Relaxed structures from a DFT study of the gas-phase reaction RuCp2 + Si(OH)4 → Ru(OSi(OH)3)Cp + CpH; second reactant: a molecular model of a silanol, in a model with no Si-H, surface modeled: silica

They can include metastable forms and fragments. Learned potentials proposed many of the starting structures.

A free molecule (5 C, 8 H, 4 O, 1 Ru and 1 Si atoms, singlet), relaxed in ωB97X-D3(BJ):
19
pbc="F F F"
Ru -0.291 0.176 -0.171
C -2.227 0.946 -0.396
H -3.124 0.46 -0.012
C -1.634 0.73 -1.694
H -2.01 0.055 -2.463
C -0.473 1.553 -1.803
H 0.197 1.607 -2.66
C -0.308 2.238 -0.558
H 0.501 2.923 -0.306
C -1.407 1.877 0.307
H -1.562 2.23 1.326
O -0.161 -1.072 1.429
Si 1.271 -1.709 1.167
O 1.509 -1.073 -0.392
H 2.378 -0.775 -0.671
O 2.577 -1.205 2.014
H 2.924 -1.821 2.666
O 1.338 -3.347 1.191
H 0.501 -3.792 1.028

The reactants' complex (10 C, 14 H, 4 O, 1 Ru and 1 Si atoms, singlet), relaxed in ωB97X-D3(BJ):
30
pbc="F F F"
Ru -0.772 0.103 1.108
C -2.465 -0.739 0.048
H -2.725 -1.796 0.044
C -2.927 0.238 0.988
H -3.598 0.053 1.826
C -2.358 1.502 0.629
H -2.523 2.448 1.143
C -1.545 1.306 -0.532
H -0.994 2.079 -1.066
C -1.611 -0.081 -0.893
H -1.124 -0.544 -1.751
C 0.285 -1.444 2.197
H 0.024 -2.501 2.171
C -0.225 -0.474 3.119
H -0.943 -0.664 3.916
C 0.378 0.788 2.814
H 0.204 1.725 3.34
C 1.263 0.596 1.705
H 1.892 1.36 1.249
C 1.205 -0.785 1.322
H 1.771 -1.251 0.516
O 3.007 0.401 -3.639
H 3.656 0.992 -3.245
Si 1.876 -0.216 -2.629
O 2.352 -1.556 -1.813
H 2.371 -2.374 -2.318
O 1.536 0.937 -1.536
H 0.937 0.713 -0.803
O 0.623 -0.689 -3.576
H 0.429 -0.129 -4.334
